Relaxed crystal structures

La3B2N4 (Immm), no spin, relaxed in r2SCAN:
{"group": "Immm", "cell": {"a": 3.632, "b": 6.423, "c": 10.996}, "sites": [["La", "2a", 0, 0, 0], ["La", "4j", 0.5, 0, 0.2992], ["B", "4h", 0, 0.1419, 0.5], ["N", "8l", 0, 0.2542, 0.3829]]}

Zr4BN3 (Cmcm), relaxed in r2SCAN:
{"group": "Cmcm", "cell": {"a": 3.303, "b": 37.445, "c": 3.218}, "sites": [["Zr", "4c", 0, 0.0371, 0.25], ["Zr", "4c", 0, 0.1573, 0.25], ["Zr", "4c", 0, 0.2798, 0.25], ["Zr", "4c", 0, 0.4032, 0.25], ["B", "4c", 0, 0.4883, 0.25], ["N", "4c", 0, 0.0982, 0.25], ["N", "4c", 0, 0.2186, 0.25], ["N", "4c", 0, 0.342, 0.25]]}

Dy3Ni2B2N3 (I4/mmm), relaxed in r2SCAN:
{"group": "I4/mmm", "cell": {"a": 3.457, "c": 20.029}, "sites": [["Dy", "2a", 0, 0, 0], ["Dy", "4e", 0, 0, 0.3764], ["Ni", "4d", 0, 0.5, 0.25], ["B", "4e", 0, 0, 0.1895], ["N", "2b", 0, 0, 0.5], ["N", "4e", 0, 0, 0.1167]]}

YN (Fm-3m), no spin, relaxed in r2SCAN:
{"group": "Fm-3m", "cell": {"a": 4.896}, "sites": [["Y", "4a", 0, 0, 0], ["N", "4b", 0.5, 0.5, 0.5]]}

Nd3Ru2B2N3 (I4/mmm), relaxed in r2SCAN:
{"group": "I4/mmm", "cell": {"a": 3.691, "c": 20.875}, "sites": [["Nd", "2a", 0, 0, 0], ["Nd", "4e", 0, 0, 0.3768], ["Ru", "4d", 0, 0.5, 0.25], ["B", "4e", 0, 0, 0.1882], ["N", "2b", 0, 0, 0.5], ["N", "4e", 0, 0, 0.1178]]}

Dy3Fe2B2N3 (I4/mmm), no spin, relaxed in r2SCAN:
{"group": "I4/mmm", "cell": {"a": 3.425, "c": 20.293}, "sites": [["Dy", "2a", 0, 0, 0], ["Dy", "4e", 0, 0, 0.3774], ["Fe", "4d", 0, 0.5, 0.25], ["B", "4e", 0, 0, 0.1897], ["N", "2b", 0, 0, 0.5], ["N", "4e", 0, 0, 0.1156]]}
